Relaxed surfaces of BePt4S5 (I-4m2)

Miller indices refer to the conventional cell with roughly a = 3.5 Å, c = 87.7 Å. A slab's termination, or an adsorbate's site, needn't be the most stable one. Unless it was free, the lattice is the bulk crystal's, which may come from another functional.

A (1 0 15) slab (12 Be, 48 Pt and 60 S atoms), relaxed in r2SCAN with the first 53 atoms held:
120
Lattice="3.4904 0 0 -1.7452 51.0865 0 0 0 25.4732" pbc="T T F"
S 1.745 27.835 10.525
S 1.745 0.81 10.658
S 1.745 34.877 10.663
S 1.745 41.919 10.801
Pt 0 8.038 10.906
S 1.745 48.969 10.943
Be 1.745 4.805 11.009
Pt 1.745 11.54 10.963
Pt 0 15.063 11.034
Pt 1.745 18.584 11.102
Pt 0 22.106 11.171
Pt 1.745 25.627 11.24
Be 0 1.844 11.275
Pt 0 29.148 11.309
Pt 1.745 32.669 11.378
Pt 0 36.191 11.447
Pt 1.745 39.711 11.516
Be 0 49.969 11.54
Pt 0 43.235 11.586
Pt 1.745 46.737 11.643
S 1.745 9.334 11.679
S 1.745 16.377 11.817
S 1.745 23.419 11.955
S 1.745 30.461 12.093
S 1.745 37.504 12.231
S 1.745 44.547 12.369
S 1.745 4.911 13.105
S 1.745 11.961 13.247
S 0 1.984 13.39
S 1.745 19.004 13.385
S 1.745 26.046 13.523
S 1.745 33.088 13.66
S 0 50.108 13.655
S 1.745 40.131 13.798
Pt 0 6.249 13.903
S 1.745 47.181 13.94
Be 1.745 3.017 14.007
Pt 1.745 9.751 13.961
Pt 0 13.275 14.031
Pt 1.745 16.796 14.1
Pt 0 20.317 14.169
Pt 1.745 23.838 14.237
Be 0 0.056 14.272
Pt 0 27.359 14.306
Pt 1.745 30.881 14.375
Pt 0 34.402 14.444
Pt 1.745 37.923 14.513
Be 0 48.181 14.537
Pt 0 41.446 14.583
Pt 1.745 44.948 14.64
S 1.745 7.545 14.677
S 1.745 14.588 14.815
S 1.745 21.63 14.952
S 1.745 8.45 7.189
S 1.745 15.48 7.335
S 0 5.506 7.472
S 1.745 22.531 7.471
S 1.745 2.551 7.625
S 1.745 29.581 7.576
S 1.745 36.621 7.714
Be 1.745 6.461 7.935
S 1.745 43.68 7.883
S 1.745 50.717 7.92
Pt 0 9.725 8.01
Be 0 3.542 8.12
Pt 1.745 13.373 8.107
Pt 0 16.773 8.149
Pt 1.745 20.427 8.238
Pt 0 23.824 8.281
Pt 1.745 27.472 8.339
Be 1.745 0.708 8.424
Pt 0 30.868 8.4
Pt 1.745 34.511 8.477
Pt 0 37.909 8.54
Pt 1.745 41.558 8.616
S 1.745 11.087 8.68
Pt 0 44.969 8.712
Pt 1.745 48.642 8.739
S 1.745 18.144 8.817
S 1.745 25.193 8.952
S 1.745 32.231 9.088
S 1.745 39.274 9.223
S 1.745 46.351 9.365
S 1.745 6.701 10.126
S 1.745 13.735 10.299
S 1.745 20.777 10.435
S 0 3.762 10.47
S 1.745 28.685 15.04
S 1.745 35.723 15.177
S 1.745 42.736 15.338
S 1.745 3.174 16.126
S 1.745 10.186 16.264
S 1.745 17.224 16.395
S 0 0.162 16.523
S 1.745 24.264 16.528
Be 0 46.006 16.474
Be 1.745 1.269 16.561
S 1.745 31.303 16.664
S 0 48.201 16.7
Be 1.745 49.221 16.71
S 1.745 38.317 16.809
Pt 0 4.532 16.905
Pt 1.745 7.92 16.871
Pt 0 11.535 16.975
Pt 1.745 14.943 17.004
Pt 0 18.586 17.086
Pt 1.745 21.984 17.141
S 1.745 45.276 17.127
Pt 0 25.631 17.204
Pt 1.745 29.022 17.242
Pt 0 32.661 17.353
Pt 1.745 36.043 17.383
Pt 0 39.633 17.564
Pt 1.745 42.956 17.59
S 1.745 5.827 17.705
S 1.745 12.838 17.78
S 1.745 19.877 17.903
S 1.745 26.923 18.012
S 1.745 33.948 18.164
S 1.745 40.896 18.404

A (1 1 30) slab (18 Be, 72 Pt and 90 S atoms), relaxed in r2SCAN:
180
Lattice="4.9362 0 0 0 57.4032 0 0 0 24.703" pbc="T T F"
S 4.89 52.983 6.972
S 2.521 56.886 7.186
S 4.838 3.413 7.28
S 2.522 7.349 7.382
S 0.031 49.519 7.393
Pt 3.555 54.897 7.369
Pt 3.823 1.398 7.511
S 4.838 11.285 7.486
Pt 3.53 5.33 7.612
S 2.522 15.221 7.592
Pt 3.831 9.265 7.716
S 4.838 19.157 7.698
S 0.065 46.097 7.738
Be 4.069 51.313 7.725
Pt 3.528 13.201 7.822
S 2.521 23.092 7.803
Pt 3.832 17.136 7.928
S 4.841 27.025 7.906
Pt 3.527 21.072 8.034
S 2.517 30.954 8.007
Be 4.034 47.85 8.027
Pt 3.832 25.006 8.138
S 4.869 34.87 8.066
S 2.537 38.806 8.14
S 0.079 42.687 8.087
Pt 3.53 28.939 8.239
Pt 3.831 32.868 8.317
Pt 3.833 40.716 8.347
Pt 3.578 36.807 8.36
Be 4.046 44.431 8.351
S 2.419 51.377 8.926
Pt 1.227 53.406 8.935
S 0.005 55.325 9.04
Pt 1.146 57.343 9.009
S 2.399 1.867 9.149
Pt 1.275 3.89 9.103
Be 1.227 49.664 9.089
S 0.018 5.81 9.246
Pt 1.147 7.83 9.203
Pt 1.277 11.767 9.308
S 2.474 47.966 9.346
S 2.407 9.747 9.35
Pt 1.146 15.703 9.413
S 0.016 13.684 9.455
Pt 1.277 19.639 9.519
Be 1.254 46.245 9.455
S 2.407 17.62 9.561
Pt 1.146 23.575 9.624
S 0.016 21.557 9.667
Pt 1.276 27.51 9.73
S 2.497 44.547 9.691
S 2.408 25.493 9.772
Pt 1.155 31.439 9.836
Be 1.242 42.848 9.774
S 0.014 29.427 9.877
Pt 1.272 35.36 9.916
S 2.422 33.354 9.964
S 0.021 37.275 10.034
Pt 1.206 39.241 9.994
S 2.488 41.161 10.063
S 0.008 49.794 10.832
Pt 3.659 51.758 10.887
S 2.444 53.724 10.89
S 4.89 0.267 11.002
Pt 3.72 55.665 10.972
Pt 3.614 2.203 11.089
S 2.46 4.215 11.101
Be 3.72 48.107 11.066
Pt 3.742 6.144 11.191
S 4.902 8.154 11.204
S 0.028 46.397 11.227
Pt 3.617 10.082 11.296
S 2.457 12.091 11.309
Pt 3.742 14.019 11.401
S 4.903 16.028 11.414
Be 3.727 44.697 11.423
Pt 3.618 17.955 11.507
S 2.457 19.965 11.52
Pt 3.742 21.892 11.612
S 4.902 23.902 11.625
S 0.046 42.988 11.561
Pt 3.619 25.831 11.716
S 2.457 27.841 11.729
Pt 3.732 29.775 11.815
S 4.902 31.78 11.83
Be 3.731 41.302 11.778
Pt 3.635 33.717 11.904
S 2.453 35.709 11.912
Pt 3.727 37.629 11.942
S 0.005 39.627 11.975
S 2.473 48.218 12.728
Pt 1.259 50.216 12.761
S 4.922 52.136 12.791
Pt 1.167 54.128 12.799
Pt 1.263 0.667 12.888
Be 1.263 46.543 12.925
S 2.434 56.065 12.873
S 4.925 2.601 12.974
Pt 1.151 4.61 12.987
S 2.434 6.539 13.078
Pt 1.273 8.549 13.091
S 2.514 44.857 13.142
S 4.925 10.477 13.183
Pt 1.149 12.487 13.196
S 2.434 14.414 13.289
Pt 1.274 16.423 13.302
Be 1.259 43.148 13.28
S 4.925 18.35 13.394
Pt 1.149 20.36 13.407
S 2.433 22.287 13.499
Pt 1.274 24.297 13.512
S 2.496 41.448 13.476
S 4.928 26.227 13.602
Pt 1.146 28.239 13.614
Be 1.252 39.738 13.637
S 2.422 30.175 13.701
Pt 1.252 32.18 13.731
S 4.912 34.121 13.813
Pt 1.191 36.087 13.816
S 2.477 38.051 13.871
S 0.02 46.684 14.64
Pt 3.675 48.604 14.709
S 2.489 50.57 14.669
S 4.891 54.491 14.739
S 2.482 1.014 14.826
Pt 3.74 52.485 14.787
S 4.876 4.949 14.931
Be 3.71 44.997 14.929
Pt 3.623 56.406 14.867
Pt 3.744 2.932 14.973
S 2.484 8.885 15.036
S 0.028 43.298 15.012
Pt 3.614 6.866 15.079
S 4.876 12.821 15.142
Pt 3.745 10.802 15.184
S 2.484 16.758 15.248
Be 3.722 41.6 15.248
Pt 3.614 14.739 15.29
Pt 3.745 18.675 15.395
S 4.875 20.694 15.353
S 0.006 39.878 15.357
Pt 3.615 22.612 15.5
S 2.486 24.632 15.457
Pt 3.743 26.552 15.6
S 4.867 28.575 15.554
Be 3.695 38.181 15.614
Pt 3.615 30.502 15.694
S 2.474 32.52 15.663
Pt 3.695 34.439 15.768
S 4.887 36.468 15.777
Pt 1.109 51.038 16.343
Be 1.577 43.414 16.352
Pt 1.365 47.129 16.356
Pt 1.363 54.977 16.386
Pt 1.062 1.503 16.464
Pt 1.364 5.435 16.565
S 2.547 45.158 16.616
S 0.068 49.038 16.563
S 2.401 52.975 16.637
Pt 1.059 9.37 16.669
Be 1.566 39.995 16.676
S 0.049 56.89 16.696
S 2.373 3.417 16.797
Pt 1.364 13.305 16.775
S 0.053 7.35 16.9
Pt 1.06 17.241 16.881
S 2.37 11.285 17.005
Pt 1.363 21.177 16.987
Be 1.601 36.532 16.978
S 2.533 41.748 16.965
S 0.054 15.221 17.111
Pt 1.062 25.112 17.091
S 2.37 19.157 17.217
Pt 1.355 29.044 17.192
S 0.054 23.093 17.321
Pt 1.087 32.948 17.334
S 2.499 38.326 17.31
S 2.37 27.028 17.423
S 0.053 30.959 17.517
S 2.422 34.861 17.731

A (1 0 15) slab (12 Be, 48 Pt and 60 S atoms), relaxed in r2SCAN with the first 51 atoms held:
120
Lattice="3.4904 0 0 -1.7452 51.0865 0 0 0 26.067" pbc="T T F"
Pt 1.745 9.751 10.821
S 1.745 47.181 10.801
Be 1.745 3.017 10.867
Pt 0 13.275 10.891
Pt 1.745 16.796 10.96
Pt 0 20.317 11.029
Be 0 0.056 11.132
Pt 1.745 23.838 11.098
Pt 0 27.359 11.167
Pt 1.745 30.881 11.235
Pt 0 34.402 11.304
Pt 1.745 37.923 11.373
Pt 0 41.446 11.443
Be 0 48.181 11.397
S 1.745 7.545 11.537
Pt 1.745 44.948 11.501
S 1.745 14.588 11.675
S 1.745 21.63 11.813
S 1.745 28.673 11.95
S 1.745 35.715 12.088
S 1.745 42.758 12.226
S 1.745 3.122 12.962
S 1.745 10.173 13.105
S 0 0.195 13.248
S 1.745 17.215 13.242
S 1.745 24.257 13.38
S 1.745 31.3 13.518
S 0 48.319 13.513
S 1.745 38.342 13.656
Pt 0 4.461 13.761
Pt 1.745 7.963 13.818
S 1.745 45.392 13.798
Be 1.745 1.228 13.864
Pt 0 11.486 13.889
Pt 1.745 15.007 13.957
Pt 0 18.528 14.026
Pt 1.745 22.05 14.095
Be 1.745 49.353 14.13
Pt 0 25.571 14.164
Pt 1.745 29.092 14.233
Pt 0 32.613 14.302
Pt 1.745 36.134 14.37
Pt 0 39.657 14.441
Be 0 46.392 14.395
S 1.745 5.757 14.534
Pt 1.745 43.159 14.498
S 1.745 12.799 14.672
S 1.745 19.842 14.81
S 1.745 26.884 14.948
S 1.745 33.927 15.086
S 1.745 40.969 15.223
S 0 3.743 7.147
S 1.745 13.681 7.188
S 1.745 20.735 7.336
S 1.745 0.772 7.497
S 1.745 27.784 7.469
S 1.745 34.832 7.61
S 1.745 41.89 7.75
S 1.745 48.937 7.778
Be 0 1.743 8.002
Be 1.745 4.265 7.954
Pt 1.745 11.573 7.95
Pt 0 14.968 8.013
Pt 1.745 18.631 8.096
Pt 0 22.026 8.147
Pt 1.745 25.682 8.233
Pt 0 29.075 8.28
Be 0 49.997 8.343
Pt 1.745 32.729 8.371
Pt 0 36.123 8.42
Pt 0 7.958 8.505
S 1.745 9.291 8.53
Pt 1.745 39.786 8.504
Pt 0 43.193 8.543
Pt 1.745 46.855 8.595
S 1.745 16.345 8.675
S 1.745 23.399 8.812
S 1.745 30.445 8.95
S 1.745 37.497 9.085
S 1.745 44.571 9.211
S 1.745 4.924 9.924
S 1.745 11.945 10.158
S 0 2.004 10.267
S 1.745 18.989 10.294
S 1.745 26.032 10.432
S 0 50.094 10.532
S 1.745 33.075 10.569
Pt 0 6.236 10.718
S 1.745 40.12 10.702
S 1.745 1.479 15.933
S 1.745 8.431 16.097
S 1.745 15.454 16.244
S 1.745 49.639 16.204
S 1.745 22.49 16.385
S 1.745 29.525 16.524
S 0 46.506 16.453
Pt 0 2.827 16.693
Pt 1.745 6.157 16.725
S 1.745 36.545 16.664
Be 0 44.592 16.734
Pt 0 9.795 16.781
Be 0 50.685 16.813
Pt 1.745 13.176 16.859
Pt 0 16.819 16.928
S 1.745 43.538 16.886
Pt 1.745 20.21 16.997
Pt 0 23.853 17.071
Pt 1.745 27.246 17.135
Pt 0 30.883 17.219
Pt 1.745 34.271 17.275
Pt 0 37.881 17.387
Pt 1.745 41.239 17.423
S 1.745 4.076 17.53
S 1.745 11.071 17.618
S 1.745 18.102 17.756
S 1.745 25.139 17.897
S 1.745 32.167 18.044
S 1.745 39.16 18.214
Be 1.745 49.764 18.239
S 0 50.431 18.933

A (107) slab (12 Be, 48 Pt and 60 S atoms), relaxed in r2SCAN with the first 45 atoms held:
120
Lattice="3.4904 0 0 -1.7452 45.5386 0 0 0 27.4647" pbc="T T F"
Pt 1.745 12.327 11.339
Pt 0 45.139 11.418
S 1.745 19.503 11.526
Pt 0 32.416 11.498
S 0 13.799 11.749
S 0 1.074 11.829
Be 0 20.662 11.849
S 1.745 33.889 11.909
Pt 0 8.909 12.199
Pt 1.745 41.724 12.279
Pt 1.745 28.998 12.358
S 0 4.021 12.649
S 0 16.754 12.572
S 1.745 36.836 12.729
S 1.745 24.103 12.807
Be 1.745 17.876 12.884
Pt 1.745 5.495 13.06
Pt 0 38.309 13.14
Pt 0 25.604 13.225
S 0 6.968 13.47
S 1.745 39.783 13.55
S 1.745 27.058 13.63
Pt 0 14.784 13.835
Pt 0 2.079 13.92
S 0 21.354 13.853
Pt 1.745 34.894 14
Be 1.745 22.513 14.176
S 0 9.915 14.291
S 1.745 42.73 14.371
S 1.745 30.006 14.451
Pt 1.745 11.391 14.702
Pt 0 44.203 14.781
S 1.745 18.566 14.888
Pt 0 31.479 14.861
S 0 12.862 15.111
S 0 0.138 15.191
Be 0 19.726 15.211
S 1.745 32.952 15.271
Pt 0 7.973 15.562
Pt 1.745 40.788 15.642
Pt 1.745 28.062 15.721
S 0 15.817 15.934
S 0 3.085 16.012
S 1.745 35.899 16.092
S 1.745 23.167 16.169
S 0 23.181 7.084
Pt 0 16.608 7.29
Pt 0 3.872 7.396
Pt 1.745 36.672 7.47
S 0 11.773 7.577
S 1.745 44.552 7.65
Be 1.745 23.911 7.756
S 1.745 31.815 7.752
Pt 1.745 13.26 8.009
Pt 1.745 0.49 8.09
S 1.745 20.369 8.075
Pt 0 33.296 8.189
S 0 14.692 8.42
Be 0 21.477 8.371
S 0 1.925 8.497
S 1.745 34.733 8.582
Pt 0 9.969 8.916
Pt 1.745 42.763 9.001
Pt 1.745 30.014 9.093
S 0 17.715 9.25
S 0 4.991 9.323
S 1.745 37.794 9.396
Be 1.745 18.919 9.465
S 1.745 25.033 9.48
Pt 1.745 6.446 9.695
Pt 0 39.247 9.776
Pt 0 26.518 9.895
S 0 7.938 10.075
S 1.745 40.737 10.164
S 1.745 27.985 10.256
Pt 0 15.734 10.47
S 0 22.257 10.49
Pt 0 3.015 10.552
Pt 1.745 35.827 10.633
Be 1.745 23.388 10.829
S 0 10.859 10.975
S 1.745 30.941 11.131
S 1.745 43.671 11.054
Be 1.745 16.921 16.145
Pt 1.745 4.572 16.469
Pt 0 24.671 16.601
Pt 0 37.385 16.561
S 0 6.046 16.817
S 1.745 26.117 16.938
S 1.745 38.863 16.9
S 0 20.463 17.188
Pt 0 1.146 17.332
Pt 0 13.83 17.254
Pt 1.745 33.949 17.414
S 0 9.016 17.611
Be 1.745 21.643 17.631
S 1.745 41.849 17.689
S 1.745 29.062 17.814
Pt 1.745 10.495 17.871
Pt 0 43.329 17.972
Be 0 18.693 18.086
Pt 0 30.558 18.069
S 1.745 17.656 18.249
S 0 11.889 18.456
S 1.745 44.729 18.542
S 1.745 31.971 18.577
Pt 0 7.025 18.826
Pt 1.745 39.854 18.902
Be 1.745 15.707 19.005
Pt 1.745 27.005 18.977
S 0 2.289 19.314
S 0 14.848 19.427
S 1.745 35.116 19.38
Pt 1.745 3.757 19.577
S 1.745 22.138 19.59
Pt 0 36.587 19.633
Pt 0 23.692 19.807
S 0 5.185 20.099
S 1.745 25.13 20.201
S 1.745 38.012 20.173

A (001) slab (6 Be, 24 Pt and 30 S atoms), relaxed in r2SCAN:
60
Lattice="4.9362 0 0 0 4.9362 0 0 0 58.0894" pbc="T T F"
Be 1.234 1.234 8.082
S 4.851 2.553 8.252
S 2.553 4.851 8.252
Be 3.702 1.234 9.494
Be 1.234 3.702 9.494
S 0.002 0.002 10.677
S 2.466 2.466 10.677
Pt 1.234 1.234 12.234
Pt 3.702 3.702 12.232
S 2.469 2.469 13.744
S 4.936 4.936 13.744
Pt 3.702 1.234 15.272
Pt 1.234 3.702 15.272
S 0 0 16.804
S 2.468 2.468 16.804
Pt 1.234 1.234 18.334
Pt 3.702 3.702 18.335
S 0 0 19.864
S 2.468 2.468 19.864
Pt 3.702 1.234 21.394
Pt 1.234 3.702 21.394
S 0 0 22.924
S 2.468 2.468 22.924
Pt 1.234 1.234 24.455
Pt 3.702 3.702 24.454
S 0 0 25.984
S 2.468 2.468 25.984
Pt 3.702 1.234 27.515
Pt 1.234 3.702 27.515
S 0 0 29.045
S 2.468 2.468 29.045
Pt 1.234 1.234 30.575
Pt 3.702 3.702 30.575
S 0 0 32.105
S 2.468 2.468 32.105
Pt 3.702 1.234 33.635
Pt 1.234 3.702 33.635
S 0 0 35.165
S 2.468 2.468 35.165
Pt 1.234 1.234 36.695
Pt 3.702 3.702 36.695
S 0 0 38.225
S 2.468 2.468 38.225
Pt 3.702 1.234 39.755
Pt 1.234 3.702 39.755
S 0 0 41.285
S 2.468 2.468 41.285
Pt 1.234 1.234 42.818
Pt 3.702 3.702 42.818
S 4.936 0.001 44.346
S 2.469 2.467 44.346
Pt 3.702 1.234 45.857
Pt 1.234 3.702 45.855
S 2.466 2.47 47.413
S 0.002 4.934 47.413
Be 1.234 1.234 48.596
Be 3.702 3.702 48.596
S 2.553 0.085 49.838
S 4.851 2.383 49.838
Be 1.234 3.702 50.007
